Computed properties of Ra2Zn4AsP3 (Amm2)

Ra2Zn4AsP3 was modelled from RaBe2P2 (I4/mmm; itself a constructed crystal) by replacing 25% of the P by As in an ordered pattern, then replacing Be by Zn.

How was it computed?
Our DFT code relaxed the cell in r2SCAN, with our DFT code's soft PAW datasets, plane waves to 540 eV, Gaussian smearing of 0.1 eV. That geometry also served for the hybrid HSE06 (our DFT code). A copy was also relaxed with PBEsol (VASP).

Computing times, on virtual CPUs of a shared Intel Xeon server
Method | k-points | One run
r2SCAN (our DFT code) | 6×6×6 | 5.4 min on 2 CPUs
r2SCAN (VASP) | 6×6×6 | not given
PBEsol (VASP) | 6×6×6 | not given
r2SCAN+rVV10 (our DFT code) | 6×6×6 | 4.3 min on 2 CPUs
TASK (VASP) | 6×6×6 | not given
HISS (our DFT code) | 4×4×4 | 7.4 min on 4 CPUs
HSE06 (our DFT code) | 4×4×4 | 7.7 min on 4 CPUs
One run is the wall time to compute the 10-atom cell from scratch, at fixed geometry with those k-points, plus any analysis of its bands, orbitals and charges, which differs between methods.

Spin-orbit coupling is left out of the properties listed below, though the crystal holds Ra. The formation energy's elemental references include orthorhombic P.

Where are the atoms?
The crystal is orthorhombic (Amm2). Its primitive cell in extended XYZ format, in Å:
10
Lattice="-4.0754 -4.0754 0 -4.0739 4.0739 0 -2.037 2.037 -6.8011" pbc="T T T"
Zn -6.111 -0.029 -3.42
Zn -2.038 0.027 -3.42
Zn -4.046 2.036 -3.42
Zn -4.103 -2.037 -3.42
As -6.112 2.036 -1.918
P -2.037 2.037 -1.985
P -4.075 -0.001 -4.832
P -4.074 4.074 -4.84
Ra -2.037 2.037 -6.79
Ra -6.112 2.036 -6.764

What does the calculation predict?
Property | Method and value
Band gap (eV) | r2SCAN gives 0.25, HSE06 gives 0.63, PBEsol gives 0.00
Formation energy (eV/atom) | r2SCAN gives −0.768, PBEsol gives −0.629
Volume per atom (Å³) | r2SCAN gives 22.58, PBEsol gives 21.70

What is known of its stability?
At 0 K, the machine-learned potential PET-MAD-S 1.6 finds no imaginary vibration in a supercell of 80 atoms.